Relaxed structures from a DFT study of an O vacancy near the interface of amorphous Al2O3 on amorphous InGa3Zn2O8

They can include metastable forms and reference structures, such as a clean host or a free molecule. Learned potentials proposed many of the starting structures, and made any amorphous part.

A periodic cell (Al52Ga30In10O157Zn20), relaxed in r2SCAN:
269
Lattice="11 0 0 0 11 0 0 0 25.3497" pbc="T T T"
Ga 8.374 3.883 0.225
O 7.887 9.369 0.225
O 0.308 9.896 0.285
In 2.528 3.898 0.435
Zn 7.593 0.324 0.698
Zn 3.624 0.652 0.687
O 5.615 7.194 0.736
Ga 9.61 9.073 0.92
Ga 5.556 5.227 0.96
Ga 3.464 7.341 1.023
O 8.966 5.445 1.128
O 5.813 3.172 1.216
O 3.7 5.461 1.168
In 10.99 6.179 1.209
O 1.533 7.713 1.193
O 9.004 2.786 1.59
O 3.012 2.277 1.669
Zn 10.948 2.865 1.68
O 3.343 10.076 1.746
O 0.402 0.986 1.751
Zn 1.49 9.683 1.893
O 9.027 10.53 2.135
O 6.304 0.323 2.157
O 0.813 4.469 2.296
O 9.892 7.768 2.309
Ga 6.053 2.059 2.623
O 6.031 5.488 2.794
Zn 8.32 6.343 2.761
O 3.958 7.797 2.818
Ga 10.341 0.358 3.137
O 7.297 7.963 3.093
Zn 8.733 3.55 3.299
Ga 5.658 7.261 3.345
Ga 2.837 1.982 3.447
In 7.333 9.988 3.444
Ga 3.899 9.829 3.48
O 0.43 9.817 3.595
O 4.659 2.505 3.868
Zn 4.792 4.538 3.881
O 1.019 6.742 3.89
Ga 10.748 8.065 3.924
O 7.283 2.369 3.972
Ga 1.305 4.834 4.038
O 2.896 0.32 4.133
O 10.004 1.809 4.246
O 8.758 5.159 4.268
Zn 2.853 7.146 4.425
O 5.486 9.773 4.401
O 1.756 2.94 4.544
O 3.141 5.197 4.682
O 8.648 10.621 4.97
O 3.075 8.915 5.112
Zn 1.667 10.287 5.139
O 5.259 7.206 5.192
Ga 8.318 1.453 5.274
Ga 5.503 2.404 5.575
O 5.909 4.233 5.584
O 10.042 7.979 5.587
Zn 10.733 2.905 5.775
O 0.538 4.708 5.771
Ga 4.823 8.876 6.028
O 6.665 1.143 6.211
In 7.871 4.827 6.163
Zn 4.902 5.83 6.412
O 8.847 2.834 6.455
In 2.439 3.868 6.486
Zn 10.762 6.333 6.511
O 4.031 2.441 6.73
In 9.012 9.418 6.687
O 0.6 10.305 6.689
O 4.661 10.434 7.099
O 6.966 8.992 7.151
O 0.938 2.518 7.416
O 9.173 5.775 7.401
O 1.333 7.072 7.403
Ga 6.5 10.79 7.556
Zn 1.474 0.665 7.669
O 3.586 5.139 7.719
O 6.347 5.723 7.809
O 4.297 7.97 7.801
Ga 0.857 8.766 7.754
O 8.506 0.084 8.079
Ga 4.384 1.796 8.406
O 10.113 8.847 8.441
In 7.701 2.591 8.549
Zn 2.828 6.816 8.669
Ga 3.916 9.707 8.697
O 3.032 0.678 8.843
O 6.006 1.081 8.847
In 6.212 7.683 8.841
Ga 5.118 4.79 8.883
O 2.091 9.338 8.959
Ga 0.303 2.767 9.175
Zn 9.146 5.297 9.216
O 0.127 0.877 9.598
O 4.456 3.213 9.642
O 9.617 3.371 9.561
Ga 9.419 0.01 9.73
O 5.522 9.574 9.727
O 1.603 3.929 9.816
O 7.933 7.117 9.917
O 4.903 6.233 9.997
Ga 9.576 7.965 9.963
O 10.403 6.38 10.282
Zn 1.793 10.977 10.274
Zn 6.248 0.205 10.643
O 8.146 1.09 10.591
O 2.354 6.9 10.726
Ga 3.038 3.268 10.829
O 9.719 9.549 10.975
In 0.893 5.379 11.255
O 2.942 9.856 11.319
O 2.361 1.684 11.47
In 9.147 2.639 11.678
Zn 7.69 6.318 11.746
Ga 4.248 6.424 11.721
Ga 2.181 8.358 11.943
O 3.439 4.639 12.03
O 5.25 1.069 12.082
O 10.984 3.572 12.084
O 8.153 4.493 12.116
O 5.95 6.991 12.352
Zn 3.606 0.211 12.519
O 10.243 1.074 12.81
Ga 1.02 1.528 12.788
Ga 9.788 9.138 12.833
O 8.423 7.876 12.919
O 0.573 8.337 12.959
O 3.427 7.517 13.055
O 0.723 5.656 13.333
Ga 6.154 1.896 13.413
O 1.914 0.043 13.512
Ga 6.659 8.282 13.506
O 8 2.15 13.625
O 5.957 3.712 13.663
Al 7.809 4.117 13.818
Zn 4.08 4.166 13.76
O 6.541 10.079 13.769
Al 0.157 4.079 13.861
O 1.369 2.782 14.03
Al 0.72 7.101 14.278
O 9.694 10.041 14.43
Ga 9.422 0.966 14.577
O 9.522 4.058 14.579
O 7.482 5.637 14.773
Al 3.732 7.541 14.87
O 4.183 5.733 15.02
O 5.51 1.394 15.13
O 5.763 7.641 15.091
O 3.388 9.347 15.122
Al 2.016 10.498 15.155
O 2.077 6.865 15.33
O 10.327 7.309 15.299
Al 6.468 10.873 15.314
O 3.296 3.458 15.518
Al 5.867 5.815 15.616
Al 8.773 6.516 15.709
Al 1.504 2.531 15.811
O 0.826 4.313 15.848
O 8.066 0.396 15.908
O 10.549 1.931 15.866
Al 2.526 5.165 15.857
Al 9.96 9.019 15.931
O 0.687 9.68 16.044
O 2.325 0.975 16.054
O 8.286 8.239 16.092
Al 4.803 2.73 16.173
Al 9.845 3.595 16.369
O 5.842 4.154 16.476
O 5.765 9.83 16.524
Al 6.618 8.24 16.735
Al 4.1 9.396 16.762
O 8.146 2.899 16.949
O 9.032 5.214 16.918
O 4.093 7.674 17.014
O 6.724 6.398 17.172
Al 7.364 4.451 17.357
Al 8.037 1.238 17.474
O 2.64 5.32 17.605
O 4.38 1.978 17.673
O 2.943 10.225 17.673
O 1.619 2.6 17.767
Al 1.188 9.649 17.78
Al 2.755 1.056 17.923
Al 2.926 6.994 18.147
O 10.268 9.147 18.124
O 10.397 3.502 18.188
O 1.474 7.984 18.24
O 6.613 0.643 18.331
Al 1.275 4.361 18.358
O 9.441 0.851 18.483
Al 0.002 1.838 18.537
O 6.926 8.564 18.464
O 0.974 0.247 18.583
O 0.206 5.758 18.595
Al 7.33 6.862 18.929
Al 9.546 5.085 18.952
Al 10.831 7.466 18.964
O 7.595 4.805 19.079
O 9.076 6.892 19.086
Al 5.218 1.586 19.217
Al 6.465 10.089 19.387
Al 9.545 10.284 19.351
O 4.808 9.376 19.648
O 3.474 0.97 19.681
O 3.544 6.817 19.773
O 6.056 2.933 20.134
O 1.981 4.263 20.072
O 6.047 6.462 20.091
O 0.561 1.929 20.25
O 8.05 10.106 20.228
Al 1.081 0.18 20.479
Al 6.237 4.721 20.528
O 5.797 0.484 20.624
Al 4.995 7.854 20.635
O 2.193 9.763 20.593
O 9.874 4.72 20.672
O 0.271 7.52 20.686
Al 3.871 10.498 20.676
Al 3.034 5.515 20.825
O 10.531 10.358 20.78
Al 1.409 3.047 21.251
O 4.461 4.62 21.394
Al 6.663 1.832 21.484
Al 0.131 5.844 21.538
Al 1.822 8.168 21.535
O 6.341 8.606 21.608
O 1.888 6.266 21.929
O 3.685 8.206 21.89
Al 7.706 9.584 21.892
O 8.347 2.355 21.963
O 7.279 4.892 22.033
Al 8.966 4.221 22.143
O 1.109 0.431 22.277
O 2.785 2.466 22.265
O 0.503 3.994 22.39
O 4.013 10.938 22.485
Al 10.726 10.193 22.596
Al 4.226 3.414 22.674
O 9.196 9.064 22.717
O 7.203 0.114 22.848
O 5.717 2.476 22.848
O 9.865 6.037 22.772
O 0.923 8.85 23.04
Al 2.586 0.836 23.051
O 5.089 6.392 23.441
Al 8.547 1.377 23.458
Al 6.663 5.771 23.453
Al 9.329 7.481 23.549
Al 4.303 7.915 23.489
Al 5.475 10.807 23.526
O 10.042 0.482 23.883
O 9.335 3.752 23.935
Al 0.102 3.965 24.067
O 7.663 7.118 24.052
O 5.474 9.149 24.15
O 4.119 3.5 24.436
O 2.18 0.547 24.705
O 2.982 8.024 24.651
Al 5.769 2.6 24.775
O 6.703 4.579 24.832
Al 1.158 8.396 24.781
O 5.183 0.871 24.898
O 7.596 1.922 24.863
O 0.991 5.168 24.98
O 10.363 7.707 24.979
O 0.583 2.596 25.078
Al 6.662 8.202 25.081
Al 0.472 0.75 25.235

A periodic cell (Al52Ga30In10O157Zn20, charge +2), relaxed in r2SCAN:
269
Lattice="11 0 0 0 11 0 0 0 25.3497" pbc="T T T"
Ga 8.38 3.86 0.228
O 7.836 9.388 0.266
O 0.327 9.929 0.277
In 2.548 3.903 0.417
Zn 7.26 0.278 0.538
Zn 3.67 0.679 0.667
O 5.631 7.201 0.797
Ga 9.602 9.141 0.892
Ga 5.571 5.236 0.982
Ga 3.463 7.334 1.038
O 5.824 3.188 1.226
O 8.972 5.434 1.165
O 3.709 5.455 1.198
In 10.986 6.207 1.178
O 1.537 7.74 1.238
O 9.027 2.82 1.641
Zn 10.961 2.906 1.632
O 0.427 1.032 1.744
O 3.041 2.287 1.671
O 3.396 10.101 1.74
Zn 1.535 9.768 1.842
O 6.31 0.371 2.221
O 9.074 10.504 2.186
O 0.817 4.502 2.295
O 9.891 7.804 2.268
Ga 6.094 2.116 2.651
Zn 8.326 6.392 2.719
O 6.039 5.479 2.838
O 3.944 7.782 2.852
Ga 10.355 0.419 3.113
O 7.309 7.942 3.158
Zn 8.762 3.661 3.3
Ga 2.861 1.96 3.436
Ga 5.657 7.259 3.383
In 7.369 9.976 3.395
Ga 3.921 9.825 3.472
O 0.515 9.915 3.575
Ga 10.787 8.221 3.809
O 4.668 2.52 3.892
Zn 4.759 4.546 3.883
O 7.303 2.503 4.001
Ga 1.335 4.779 4.021
O 0.897 6.732 4.006
O 2.963 0.32 4.17
O 9.978 1.818 4.307
O 8.801 5.242 4.368
Zn 2.778 7.16 4.392
O 5.514 9.713 4.363
O 1.784 2.921 4.551
O 3.112 5.22 4.703
O 8.588 10.653 4.985
O 3.083 8.889 5.137
Ga 8.254 1.469 5.236
Zn 1.717 10.304 5.172
O 5.315 7.174 5.254
O 10.019 8.112 5.458
Ga 5.43 2.383 5.615
O 5.833 4.228 5.645
Zn 10.25 6.178 5.573
O 0.466 4.658 5.742
Zn 10.761 2.82 5.778
Ga 4.866 8.88 5.996
O 6.639 1.155 6.237
In 7.719 4.825 6.245
Zn 4.814 5.829 6.445
O 8.749 2.848 6.544
In 2.378 3.891 6.513
In 8.934 9.406 6.645
O 0.58 10.291 6.679
O 3.992 2.513 6.795
O 4.611 10.493 6.997
O 6.907 9.006 7.11
O 9.099 5.964 7.161
O 0.92 2.485 7.43
Ga 6.381 10.779 7.645
Zn 1.481 0.616 7.718
O 3.434 5.255 7.728
O 1.076 6.967 7.684
Ga 0.743 8.752 7.748
O 4.287 8.022 7.83
O 6.256 5.582 7.961
O 8.53 0.065 8.101
Zn 10.514 6.018 8.341
Ga 4.393 1.927 8.478
In 8.134 2.128 8.459
O 10.005 8.911 8.492
Ga 3.873 9.803 8.602
O 6.146 1.427 8.782
Zn 2.736 6.983 8.819
In 6.175 7.721 8.815
O 3.113 0.7 8.863
O 2.065 9.375 8.857
Ga 4.833 4.962 8.977
Ga 0.3 2.725 9.213
O 5.634 9.896 9.438
O 9.568 3.216 9.489
O 0.196 0.808 9.568
O 4.383 3.332 9.703
O 1.524 3.97 9.823
Ga 9.539 10.87 9.766
O 4.701 6.439 10.043
Ga 9.436 7.993 10.041
O 7.718 7.479 10.1
O 10.258 6.378 10.196
Zn 1.865 10.986 10.318
O 8.23 1.032 10.54
Zn 6.318 0.336 10.626
O 2.104 6.952 10.744
Ga 2.938 3.336 10.903
O 9.83 9.524 11.05
In 0.725 5.438 11.296
O 3.014 9.803 11.272
O 2.342 1.695 11.455
In 9.161 2.64 11.691
Zn 7.745 6.278 11.694
Ga 4.333 6.416 11.863
Ga 2.168 8.358 11.979
O 5.275 1.078 12.06
O 10.972 3.603 12.082
O 8.149 4.47 12.116
O 3.46 4.676 12.069
O 6.024 6.903 12.426
Zn 3.676 0.143 12.523
O 10.267 1.064 12.803
Ga 1.049 1.479 12.822
O 8.489 7.845 12.935
Ga 9.831 9.125 12.919
O 0.608 8.362 13.046
O 3.46 7.544 13.06
Ga 6.166 1.895 13.424
O 0.652 5.683 13.364
O 1.978 0.002 13.488
Ga 6.733 8.241 13.546
O 8.014 2.125 13.593
O 5.973 3.706 13.665
Zn 4.097 4.14 13.793
Al 7.818 4.123 13.828
O 6.559 10.048 13.759
Al 0.166 4.078 13.899
O 1.388 2.775 14.013
Al 0.717 7.106 14.346
O 9.714 10.053 14.488
Ga 9.429 0.966 14.593
O 9.518 4.021 14.587
O 7.504 5.64 14.785
Al 3.762 7.545 14.901
O 4.206 5.73 15.017
O 5.509 1.376 15.117
O 5.78 7.637 15.105
O 3.423 9.351 15.126
Al 2.045 10.486 15.158
O 2.108 6.857 15.336
Al 6.481 10.856 15.304
O 10.341 7.316 15.379
O 3.313 3.45 15.522
Al 5.888 5.811 15.625
Al 1.518 2.529 15.81
O 0.849 4.314 15.812
Al 8.775 6.526 15.75
O 8.062 0.413 15.906
O 10.565 1.929 15.865
Al 2.549 5.16 15.863
O 2.339 0.973 16.041
Al 9.977 9.028 16.012
O 0.726 9.671 16.047
O 8.282 8.253 16.094
Al 4.821 2.719 16.18
Al 9.833 3.579 16.383
O 5.855 4.148 16.477
O 5.785 9.833 16.532
Al 6.624 8.24 16.753
Al 4.122 9.404 16.773
O 9.041 5.203 16.933
O 8.148 2.895 16.966
O 4.104 7.678 17.013
O 6.741 6.395 17.182
Al 7.368 4.447 17.376
Al 8.037 1.234 17.483
O 2.654 5.319 17.608
O 4.394 1.974 17.677
O 2.967 10.236 17.681
O 1.633 2.603 17.759
Al 1.221 9.655 17.78
Al 2.77 1.063 17.924
O 10.267 9.153 18.088
O 10.412 3.5 18.188
Al 2.94 6.995 18.152
O 1.487 7.99 18.248
O 6.618 0.646 18.346
Al 1.297 4.358 18.371
O 9.45 0.847 18.48
Al 0.011 1.835 18.536
O 6.933 8.566 18.478
O 0.987 0.248 18.582
O 0.227 5.755 18.604
Al 9.561 5.088 18.949
Al 7.346 6.865 18.941
Al 10.848 7.463 18.96
O 7.601 4.815 19.095
O 9.095 6.898 19.072
Al 5.227 1.593 19.228
Al 9.554 10.281 19.346
Al 6.477 10.097 19.393
O 3.486 0.98 19.689
O 4.824 9.387 19.662
O 3.565 6.823 19.775
O 6.057 2.95 20.142
O 2.009 4.262 20.074
O 6.072 6.483 20.121
O 0.574 1.932 20.247
O 8.063 10.101 20.233
Al 1.092 0.184 20.476
Al 6.251 4.738 20.538
O 5.817 0.498 20.645
Al 5.008 7.867 20.649
O 2.207 9.77 20.601
O 9.878 4.735 20.675
O 0.274 7.533 20.685
Al 3.879 10.509 20.678
Al 3.049 5.524 20.829
O 10.545 10.354 20.773
Al 1.42 3.052 21.246
O 4.479 4.644 21.42
Al 6.679 1.858 21.481
Al 0.139 5.856 21.529
Al 1.829 8.172 21.532
O 6.334 8.636 21.654
O 1.894 6.273 21.924
O 3.69 8.2 21.902
Al 7.724 9.593 21.897
O 8.361 2.368 21.972
O 7.29 4.898 22.049
Al 8.978 4.229 22.145
O 1.113 0.437 22.281
O 2.793 2.473 22.265
O 0.513 4.002 22.382
O 4.02 10.948 22.494
Al 10.738 10.197 22.588
Al 4.237 3.414 22.669
O 9.21 9.075 22.728
O 9.89 6.041 22.788
O 7.235 0.112 22.881
O 5.727 2.474 22.856
Al 2.59 0.846 23.043
O 0.936 8.858 23.044
Al 8.569 1.393 23.466
Al 6.678 5.778 23.465
O 5.108 6.411 23.515
Al 9.343 7.489 23.544
Al 4.295 7.92 23.503
Al 5.495 10.791 23.489
O 10.063 0.5 23.888
O 9.353 3.771 23.95
Al 0.116 4.003 24.053
O 7.682 7.122 24.074
O 5.458 9.155 24.18
O 4.135 3.479 24.44
O 2.213 0.578 24.71
O 2.977 8.018 24.674
Al 5.802 2.637 24.763
O 6.712 4.585 24.847
Al 1.163 8.413 24.782
O 5.3 0.839 24.928
O 7.62 1.973 24.868
O 1.011 5.193 24.983
O 10.365 7.741 24.982
O 0.613 2.63 25.065
Al 6.647 8.186 25.082
Al 0.487 0.781 25.207

A periodic cell (Al52Ga30In10O157Zn20), relaxed in r2SCAN:
269
Lattice="11 0 0 0 11 0 0 0 25.3497" pbc="T T T"
Ga 8.349 3.892 0.228
O 7.854 9.376 0.232
O 0.282 9.902 0.294
In 2.508 3.895 0.449
Zn 7.534 0.327 0.719
Zn 3.605 0.628 0.684
O 5.585 7.195 0.718
Ga 9.579 9.093 0.921
Ga 5.533 5.24 0.986
Ga 3.458 7.347 1.03
O 8.946 5.452 1.136
O 5.787 3.178 1.219
O 3.677 5.464 1.163
In 10.972 6.193 1.221
O 1.517 7.721 1.204
O 8.96 2.798 1.604
O 2.984 2.249 1.662
Zn 10.899 2.862 1.664
O 3.309 10.045 1.738
O 0.351 0.987 1.769
Zn 1.445 9.687 1.911
O 6.246 0.314 2.195
O 8.971 10.545 2.15
O 0.784 4.452 2.264
O 9.844 7.792 2.304
Ga 6.006 2.065 2.626
Zn 8.272 6.353 2.742
O 5.994 5.499 2.825
O 3.939 7.775 2.844
Ga 10.276 0.383 3.161
O 7.257 7.942 3.16
Zn 8.684 3.581 3.303
Ga 2.805 1.952 3.441
Ga 5.62 7.252 3.476
Ga 3.866 9.78 3.472
In 7.28 9.971 3.469
O 0.372 9.834 3.604
O 4.614 2.504 3.86
Zn 4.754 4.552 3.925
O 0.905 6.715 3.877
Ga 10.677 8.08 3.934
O 7.24 2.394 3.964
Ga 1.235 4.781 4.013
O 2.895 0.282 4.132
O 9.938 1.839 4.292
O 8.708 5.185 4.276
Zn 2.756 7.09 4.378
O 5.431 9.634 4.425
O 1.702 2.884 4.532
O 3.048 5.164 4.585
O 8.614 10.644 4.96
O 2.97 8.849 5.111
Zn 1.623 10.286 5.127
Ga 8.245 1.471 5.266
O 5.177 7.094 5.303
Ga 5.435 2.389 5.566
O 5.864 4.2 5.624
O 10.004 8.029 5.616
O 0.452 4.677 5.727
Zn 10.618 2.914 5.854
O 6.581 1.077 6.143
Ga 4.647 8.753 6.051
In 7.823 4.912 6.165
In 2.373 3.83 6.441
O 8.691 2.845 6.52
Zn 10.762 6.349 6.462
Zn 4.847 5.705 6.612
O 3.963 2.361 6.702
In 9.065 9.54 6.714
O 0.592 10.348 6.705
O 4.576 10.317 7.096
O 7.079 9.043 7.279
O 0.873 2.491 7.42
O 9.245 5.692 7.403
O 1.263 7.127 7.415
Ga 6.374 10.746 7.473
Zn 1.562 0.682 7.653
O 3.397 5.092 7.656
O 6.458 5.745 7.755
Ga 0.844 8.816 7.787
O 4.281 7.901 7.904
O 8.64 0.282 8.062
Ga 4.392 1.867 8.412
O 10.109 8.995 8.526
In 7.84 2.391 8.574
Zn 2.78 6.667 8.593
O 6.03 1.074 8.765
Ga 3.903 9.65 8.771
O 3.078 0.704 8.857
In 6.249 7.644 8.856
O 2.062 9.399 8.989
Ga 0.322 2.761 9.201
Ga 5.97 4.521 9.187
Zn 9.269 5.331 9.232
O 9.611 3.368 9.535
O 4.54 3.233 9.637
O 0.17 0.911 9.696
O 5.543 9.562 9.731
Ga 9.505 10.984 9.722
O 1.623 3.921 9.816
O 8.02 7.094 9.916
Ga 9.631 7.986 10.004
O 5.255 6.005 10.062
Zn 1.849 0.025 10.301
O 10.542 6.43 10.264
Zn 6.266 0.199 10.603
O 8.18 1.098 10.554
O 2.53 6.889 10.674
Ga 3.114 3.29 10.777
O 9.733 9.565 11.022
In 1.004 5.386 11.264
O 3.021 9.862 11.301
O 2.424 1.72 11.48
In 9.172 2.639 11.687
Zn 7.7 6.333 11.75
Ga 4.335 6.393 11.654
Ga 2.27 8.353 11.92
O 3.441 4.651 12.018
O 5.302 1.068 12.055
O 0.003 3.59 12.064
O 8.171 4.501 12.103
O 5.988 7.058 12.341
Zn 3.647 0.234 12.511
O 10.274 1.093 12.82
Ga 1.056 1.551 12.772
O 8.47 7.875 12.944
O 0.638 8.342 12.931
Ga 9.836 9.138 12.862
O 3.474 7.484 13.032
O 0.755 5.666 13.324
Ga 6.178 1.903 13.399
O 1.949 0.057 13.492
Ga 6.702 8.309 13.516
O 8.022 2.164 13.617
O 5.97 3.72 13.635
Zn 4.09 4.181 13.748
Al 0.172 4.092 13.845
Al 7.823 4.127 13.807
O 6.582 10.104 13.77
O 1.38 2.798 14.026
Al 0.758 7.116 14.265
O 9.731 10.052 14.449
Ga 9.451 0.975 14.584
O 9.54 4.075 14.569
O 7.497 5.646 14.761
Al 3.763 7.543 14.843
O 4.208 5.738 15.017
O 5.526 1.407 15.116
O 5.786 7.653 15.088
O 3.416 9.351 15.102
Al 2.044 10.507 15.138
O 2.108 6.876 15.321
O 10.359 7.323 15.282
Al 6.49 10.892 15.315
O 3.311 3.47 15.51
Al 5.887 5.827 15.614
Al 8.803 6.524 15.682
Al 1.52 2.544 15.806
O 0.842 4.328 15.848
O 8.086 0.416 15.907
O 10.569 1.946 15.87
Al 2.546 5.177 15.856
O 2.341 0.986 16.041
Al 9.991 9.023 15.954
O 0.725 9.681 16.035
O 8.31 8.239 16.086
Al 4.819 2.742 16.163
Al 9.865 3.613 16.365
O 5.864 4.16 16.462
O 5.787 9.84 16.517
Al 6.64 8.246 16.732
Al 4.121 9.399 16.747
O 8.166 2.915 16.947
O 9.049 5.23 16.906
O 4.113 7.682 17.018
O 6.734 6.404 17.171
Al 7.381 4.466 17.35
Al 8.05 1.255 17.474
O 2.653 5.331 17.605
O 4.397 1.99 17.663
O 2.969 10.237 17.659
O 1.635 2.609 17.76
Al 1.219 9.66 17.769
Al 2.773 1.067 17.913
Al 2.943 7.005 18.148
O 10.274 9.156 18.093
O 10.414 3.515 18.184
O 1.488 7.996 18.241
O 6.626 0.654 18.328
Al 1.283 4.371 18.352
O 9.454 0.857 18.477
Al 0.016 1.845 18.524
O 6.938 8.573 18.46
O 0.989 0.253 18.573
O 0.214 5.771 18.588
Al 7.338 6.868 18.928
Al 9.555 5.098 18.951
Al 10.842 7.476 18.958
O 7.606 4.817 19.074
O 9.086 6.905 19.084
Al 5.23 1.597 19.211
Al 9.548 10.286 19.338
Al 6.469 10.096 19.383
O 4.814 9.383 19.649
O 3.488 0.98 19.669
O 3.547 6.823 19.778
O 6.063 2.943 20.133
O 1.974 4.271 20.073
O 6.051 6.469 20.089
O 0.563 1.933 20.24
O 8.055 10.116 20.224
Al 1.08 0.185 20.472
Al 6.237 4.73 20.53
O 5.802 0.494 20.621
Al 4.996 7.86 20.64
O 2.199 9.776 20.59
O 9.874 4.73 20.671
O 0.276 7.531 20.681
Al 3.877 10.512 20.672
Al 3.032 5.52 20.827
O 10.536 10.351 20.766
Al 1.395 3.055 21.25
O 4.456 4.619 21.391
Al 6.659 1.844 21.488
Al 0.128 5.857 21.537
Al 1.822 8.179 21.536
O 6.343 8.613 21.607
O 1.884 6.271 21.931
O 3.679 8.216 21.891
Al 7.704 9.593 21.888
O 8.342 2.36 21.975
O 7.276 4.896 22.037
Al 8.966 4.232 22.148
O 1.095 0.436 22.271
O 2.769 2.471 22.262
O 0.483 3.993 22.395
O 4.006 10.954 22.483
Al 10.719 10.197 22.589
Al 4.213 3.416 22.674
O 9.19 9.071 22.715
O 9.857 6.049 22.767
O 7.194 0.116 22.852
O 5.705 2.478 22.851
O 0.916 8.857 23.042
Al 2.57 0.841 23.051
O 5.078 6.395 23.419
Al 8.53 1.374 23.468
Al 6.651 5.773 23.457
Al 4.284 7.913 23.494
Al 5.465 10.811 23.525
Al 9.317 7.488 23.55
O 10.03 0.482 23.882
O 9.319 3.771 23.946
Al 0.088 3.97 24.074
O 7.651 7.122 24.054
O 5.454 9.151 24.146
O 4.095 3.492 24.437
O 2.158 0.542 24.704
O 2.962 8.02 24.654
Al 5.748 2.605 24.78
O 6.68 4.587 24.842
Al 1.141 8.4 24.787
O 5.176 0.865 24.909
O 7.577 1.923 24.872
O 0.973 5.172 24.986
O 10.346 7.716 24.982
O 0.56 2.593 25.08
Al 6.639 8.203 25.075
Al 0.45 0.75 25.239
